Relaxed structures: Fm-3m Rh(110) on P6/mmm YCu5(10-10)

8 cells of Rh(110) on 4 of YCu5(10-10), with [1-1-4] along [0001]; the film is strained by +1.5% and −3.0% in the plane and +1.0% along its normal. The learned potential PET-MAD placed the film on the substrate, for up to three pairs of terminations. DFT then relaxed up to 6 Å on each side of the interface, with the rest of the substrate held and the rest of the film rigid, and the same atoms of each slab alone.

The interface (Cu60Rh72Y12), relaxed in r2SCAN+rVV10:
144
Lattice="-8.0203 0 0 -4.0101 -9.9897 0 0 0 38.4" pbc="T T F"
Cu -8.025 -4.995 7.34
Cu -4.015 -4.995 7.34
Cu -4.015 0 7.34
Cu -0.005 0 7.34
Cu -10.029 -8.786 8.03
Cu -6.019 -8.786 8.03
Cu -10.03 -6.197 8.03
Cu -6.02 -6.197 8.03
Cu -6.019 -3.791 8.03
Cu -2.009 -3.791 8.03
Cu -6.02 -1.202 8.03
Cu -2.009 -1.202 8.03
Cu -8.024 -7.491 8.515
Cu -4.014 -7.491 8.515
Cu -8.024 -2.497 8.515
Cu -4.014 -2.497 8.515
Y -8.027 -9.988 10.059
Y -4.017 -9.988 10.059
Cu -10.027 -7.491 10.091
Cu -6.017 -7.491 10.091
Y -8.027 -4.993 10.059
Y -4.017 -4.993 10.059
Cu -6.017 -2.496 10.091
Cu -2.007 -2.496 10.091
Cu -8.02 -7.492 11.529
Cu -4.01 -7.492 11.529
Cu -8.02 -2.497 11.529
Cu -4.01 -2.497 11.529
Cu -10.025 -8.741 12.222
Cu -6.015 -8.741 12.222
Cu -10.025 -6.244 12.222
Cu -6.015 -6.244 12.222
Cu -6.015 -3.746 12.222
Cu -2.005 -3.746 12.222
Cu -6.015 -1.249 12.222
Cu -2.005 -1.249 12.222
Cu -8.02 -4.995 12.943
Cu -4.01 -4.995 12.943
Cu -4.01 0 12.943
Cu 0 0 12.943
Cu -6.008 -5.014 14.332
Y -8.043 -2.503 14.29
Cu -10.026 -9.959 14.375
Cu -5.998 -9.89 14.356
Y -8.115 -7.473 14.441
Y -4.02 -7.489 14.398
Cu -2.029 -5.034 14.393
Y -4.04 -2.534 14.449
Cu -7.999 -9.961 15.746
Cu -11.996 -9.937 15.842
Cu -8.025 -4.992 15.917
Cu -4.004 -5.097 16.05
Cu -6.096 -6.456 16.249
Cu -1.961 -1.238 16.311
Cu -5.933 -3.784 16.381
Cu -2.054 -3.633 16.374
Cu -5.957 -1.284 16.421
Cu -9.936 -8.738 16.628
Cu -10.025 -6.31 16.556
Cu -6.089 -8.8 16.738
Cu -7.933 -2.54 16.963
Cu -4.041 -7.55 17.292
Cu -8.091 -7.399 17.658
Cu -3.705 -3.606 18.218
Cu -6.107 -2.755 18.455
Cu -1.555 -1.973 18.488
Y -3.975 -0.715 18.574
Y -11.519 -9.979 18.767
Y -5.587 -5.678 18.791
Y -9.008 -4.68 18.772
Cu -10.271 -7.255 19.008
Cu -6.517 -8.38 19.18
Rh -8.943 -8.986 20.384
Rh -4.395 -7.778 20.404
Rh -7.965 -6.577 20.369
Rh -3.414 -5.276 20.407
Rh -6.95 -3.964 20.499
Rh -2.56 -2.817 20.49
Rh -5.92 -1.539 20.53
Rh -1.536 -0.335 20.461
Rh -11.213 -9.667 21.771
Rh -6.689 -8.411 21.787
Rh -10.238 -7.138 21.759
Rh -5.739 -5.902 21.772
Rh -9.182 -4.649 21.777
Rh -4.702 -3.442 21.803
Rh -8.26 -2.146 21.772
Rh -3.753 -0.909 21.811
Rh -8.974 -9.021 23.113
Rh -4.454 -7.776 23.095
Rh -7.973 -6.526 23.107
Rh -3.451 -5.294 23.12
Rh -2.457 -2.785 23.134
Rh -1.456 -0.275 23.131
Rh -6.977 -4.046 23.15
Rh -5.979 -1.533 23.159
Rh -11.232 -9.646 24.493
Rh -6.715 -8.396 24.47
Rh -10.225 -7.156 24.465
Rh -5.711 -5.908 24.491
Rh -9.227 -4.658 24.494
Rh -4.709 -3.413 24.471
Rh -8.23 -2.157 24.469
Rh -3.712 -0.91 24.492
Rh -8.975 -9.028 25.841
Rh -4.463 -7.779 25.841
Rh -7.972 -6.53 25.841
Rh -3.461 -5.282 25.841
Rh -6.97 -4.033 25.841
Rh -2.458 -2.784 25.841
Rh -5.967 -1.535 25.841
Rh -1.456 -0.287 25.841
Rh -11.231 -9.652 27.142
Rh -6.719 -8.404 27.142
Rh -10.228 -7.155 27.142
Rh -5.717 -5.906 27.142
Rh -9.226 -4.658 27.142
Rh -4.714 -3.409 27.142
Rh -8.223 -2.16 27.142
Rh -3.712 -0.911 27.142
Rh -8.971 -9.025 28.521
Rh -4.459 -7.777 28.521
Rh -7.968 -6.528 28.521
Rh -3.457 -5.279 28.521
Rh -6.965 -4.03 28.521
Rh -2.454 -2.782 28.521
Rh -5.963 -1.533 28.521
Rh -1.452 -0.284 28.521
Rh -11.228 -9.653 29.889
Rh -6.716 -8.404 29.889
Rh -10.225 -7.155 29.889
Rh -5.714 -5.907 29.889
Rh -9.223 -4.658 29.889
Rh -4.711 -3.409 29.889
Rh -8.22 -2.16 29.889
Rh -3.709 -0.912 29.889
Rh -8.97 -9.028 31.111
Rh -4.459 -7.78 31.111
Rh -7.968 -6.531 31.111
Rh -3.456 -5.282 31.111
Rh -6.965 -4.034 31.111
Rh -2.454 -2.785 31.111
Rh -5.963 -1.536 31.111
Rh -1.451 -0.287 31.111

The strained slab of Fm-3m Rh(110) alone (Rh72), relaxed in r2SCAN+rVV10:
72
Lattice="-8.0203 0 0 -4.0101 -9.9897 0 0 0 24" pbc="T T F"
Rh -8.978 -9.01 6.717
Rh -4.466 -7.761 6.717
Rh -7.975 -6.512 6.717
Rh -3.464 -5.264 6.717
Rh -6.973 -4.015 6.717
Rh -2.461 -2.766 6.717
Rh -5.97 -1.518 6.717
Rh -1.459 -0.269 6.717
Rh -11.234 -9.634 7.955
Rh -6.722 -8.385 7.955
Rh -10.231 -7.137 7.955
Rh -5.72 -5.888 7.955
Rh -9.229 -4.639 7.955
Rh -4.717 -3.39 7.955
Rh -8.226 -2.142 7.955
Rh -3.715 -0.893 7.955
Rh -8.978 -9.009 9.299
Rh -4.466 -7.761 9.299
Rh -7.975 -6.512 9.299
Rh -3.464 -5.263 9.299
Rh -6.973 -4.014 9.299
Rh -2.461 -2.766 9.299
Rh -5.97 -1.517 9.299
Rh -1.459 -0.268 9.299
Rh -11.234 -9.634 10.671
Rh -6.722 -8.385 10.671
Rh -10.231 -7.136 10.671
Rh -5.72 -5.887 10.671
Rh -9.229 -4.639 10.671
Rh -4.717 -3.39 10.671
Rh -8.226 -2.141 10.671
Rh -3.715 -0.892 10.671
Rh -8.979 -9.009 12.011
Rh -4.467 -7.761 12.011
Rh -7.976 -6.512 12.011
Rh -3.465 -5.263 12.011
Rh -6.974 -4.014 12.011
Rh -2.462 -2.766 12.011
Rh -5.971 -1.517 12.011
Rh -1.46 -0.268 12.011
Rh -11.235 -9.634 13.312
Rh -6.723 -8.386 13.312
Rh -10.232 -7.137 13.312
Rh -5.721 -5.888 13.312
Rh -9.23 -4.639 13.312
Rh -4.718 -3.391 13.312
Rh -8.227 -2.142 13.312
Rh -3.716 -0.893 13.312
Rh -8.975 -9.007 14.691
Rh -4.463 -7.758 14.691
Rh -7.972 -6.51 14.691
Rh -3.461 -5.261 14.691
Rh -6.969 -4.012 14.691
Rh -2.458 -2.764 14.691
Rh -5.967 -1.515 14.691
Rh -1.456 -0.266 14.691
Rh -11.232 -9.634 16.059
Rh -6.72 -8.386 16.059
Rh -10.229 -7.137 16.059
Rh -5.718 -5.888 16.059
Rh -9.226 -4.64 16.059
Rh -4.715 -3.391 16.059
Rh -8.224 -2.142 16.059
Rh -3.713 -0.893 16.059
Rh -8.974 -9.01 17.281
Rh -4.463 -7.761 17.281
Rh -7.972 -6.513 17.281
Rh -3.46 -5.264 17.281
Rh -6.969 -4.015 17.281
Rh -2.458 -2.767 17.281
Rh -5.966 -1.518 17.281
Rh -1.455 -0.269 17.281

The interface (Cu60Rh72Y12), relaxed in r2SCAN+rVV10:
144
Lattice="-8.0203 0 0 -4.0101 -9.9897 0 0 0 38.4" pbc="T T F"
Y -8.022 -7.493 7.515
Y -4.012 -7.493 7.515
Cu -6.019 -4.996 7.5
Cu -2.009 -4.996 7.5
Y -8.022 -2.498 7.515
Y -4.012 -2.498 7.515
Cu -6.019 -0.001 7.5
Cu -2.009 -0.001 7.5
Cu -8.024 -4.995 8.888
Cu -4.014 -4.995 8.888
Cu -4.014 0 8.888
Cu -0.004 0 8.888
Cu -10.028 -8.735 9.588
Cu -6.018 -8.735 9.588
Cu -10.027 -6.253 9.588
Cu -6.017 -6.253 9.588
Cu -6.018 -3.74 9.588
Cu -2.008 -3.74 9.588
Cu -6.017 -1.258 9.588
Cu -2.007 -1.258 9.588
Cu -8.022 -7.492 10.313
Cu -4.012 -7.492 10.313
Cu -8.022 -2.497 10.313
Cu -4.012 -2.497 10.313
Y -8.02 -9.987 11.742
Y -4.01 -9.987 11.742
Cu -10.027 -7.493 11.742
Cu -6.016 -7.493 11.742
Y -8.02 -4.992 11.742
Y -4.01 -4.992 11.742
Cu -6.016 -2.498 11.742
Cu -2.006 -2.498 11.742
Cu -8.02 -7.492 13.158
Cu -4.01 -7.492 13.158
Cu -8.02 -2.497 13.158
Cu -4.01 -2.497 13.158
Cu -10.025 -8.741 13.879
Cu -6.015 -8.741 13.879
Cu -10.025 -6.244 13.879
Cu -6.015 -6.244 13.879
Cu -6.015 -3.746 13.879
Cu -2.005 -3.746 13.879
Cu -6.015 -1.249 13.879
Cu -2.005 -1.249 13.879
Cu -4.009 0 14.479
Cu -8.044 -5.038 14.642
Cu -3.988 -4.942 14.631
Cu -8.017 -0.001 14.59
Cu -9.927 -9.934 15.936
Cu -2.091 -0.071 15.922
Cu -6.017 -4.981 16.026
Y -4.221 -2.426 16.049
Y -7.838 -7.565 16.053
Y -3.86 -7.332 16.153
Cu -2.009 -4.986 16.193
Y -8.167 -2.646 16.191
Cu -3.998 -9.956 17.069
Cu -8.119 -5.277 17.704
Cu -3.906 -4.682 17.727
Cu -5.837 -8.777 17.902
Cu -9.682 -8.591 17.883
Cu -2.387 -1.397 17.866
Cu -6.258 -1.254 17.919
Cu -5.752 -6.226 18.049
Cu -6.221 -3.851 18.163
Cu -10.372 -6.243 18.763
Cu -1.629 -3.656 18.789
Cu -4.556 -2.393 18.944
Cu -8.014 -9.938 18.954
Cu -7.466 -7.496 18.957
Cu -3.64 -8.647 19.094
Cu -8.448 -1.138 19.113
Rh -8.283 -5.489 20.233
Rh -3.735 -4.338 20.249
Rh -7.252 -3.016 20.231
Rh -5.817 -9.269 20.324
Rh -9.367 -8.049 20.329
Rh -4.785 -6.77 20.251
Rh -2.672 -1.78 20.33
Rh -6.227 -0.533 20.299
Rh -8.024 -9.905 21.634
Rh -7.038 -7.377 21.605
Rh -2.511 -6.16 21.601
Rh -6.022 -4.901 21.574
Rh -1.493 -3.659 21.598
Rh -5 -2.432 21.597
Rh -3.541 -8.661 21.658
Rh -0.483 -1.145 21.665
Rh -4.765 -6.773 22.94
Rh -8.277 -5.528 22.936
Rh -3.756 -4.282 22.936
Rh -7.269 -3.034 22.933
Rh -5.782 -9.269 22.977
Rh -9.279 -8.029 22.968
Rh -2.756 -1.787 22.969
Rh -6.258 -0.541 22.966
Rh -8.024 -9.901 24.318
Rh -3.513 -8.649 24.322
Rh -7.021 -7.396 24.311
Rh -2.507 -6.149 24.307
Rh -6.018 -4.904 24.296
Rh -1.506 -3.661 24.307
Rh -5.015 -2.413 24.309
Rh -0.502 -1.161 24.324
Rh -5.768 -9.276 25.667
Rh -9.277 -8.027 25.667
Rh -4.765 -6.779 25.667
Rh -8.274 -5.53 25.667
Rh -3.763 -4.281 25.667
Rh -7.271 -3.032 25.667
Rh -2.76 -1.784 25.667
Rh -6.269 -0.535 25.667
Rh -8.024 -9.901 26.968
Rh -3.512 -8.652 26.968
Rh -7.021 -7.403 26.968
Rh -2.51 -6.154 26.968
Rh -6.019 -4.906 26.968
Rh -1.507 -3.657 26.968
Rh -5.016 -2.408 26.968
Rh -0.505 -1.16 26.968
Rh -5.763 -9.274 28.347
Rh -9.272 -8.025 28.347
Rh -4.761 -6.776 28.347
Rh -8.27 -5.527 28.347
Rh -3.758 -4.279 28.347
Rh -7.267 -3.03 28.347
Rh -2.756 -1.781 28.347
Rh -6.265 -0.532 28.347
Rh -8.02 -9.901 29.715
Rh -3.509 -8.652 29.715
Rh -7.018 -7.403 29.715
Rh -2.506 -6.155 29.715
Rh -6.015 -4.906 29.715
Rh -1.504 -3.657 29.715
Rh -5.013 -2.409 29.715
Rh -0.501 -1.16 29.715
Rh -5.763 -9.277 30.937
Rh -9.272 -8.028 30.937
Rh -4.761 -6.779 30.937
Rh -8.269 -5.53 30.937
Rh -3.758 -4.282 30.937
Rh -7.267 -3.033 30.937
Rh -2.755 -1.784 30.937
Rh -6.264 -0.536 30.937
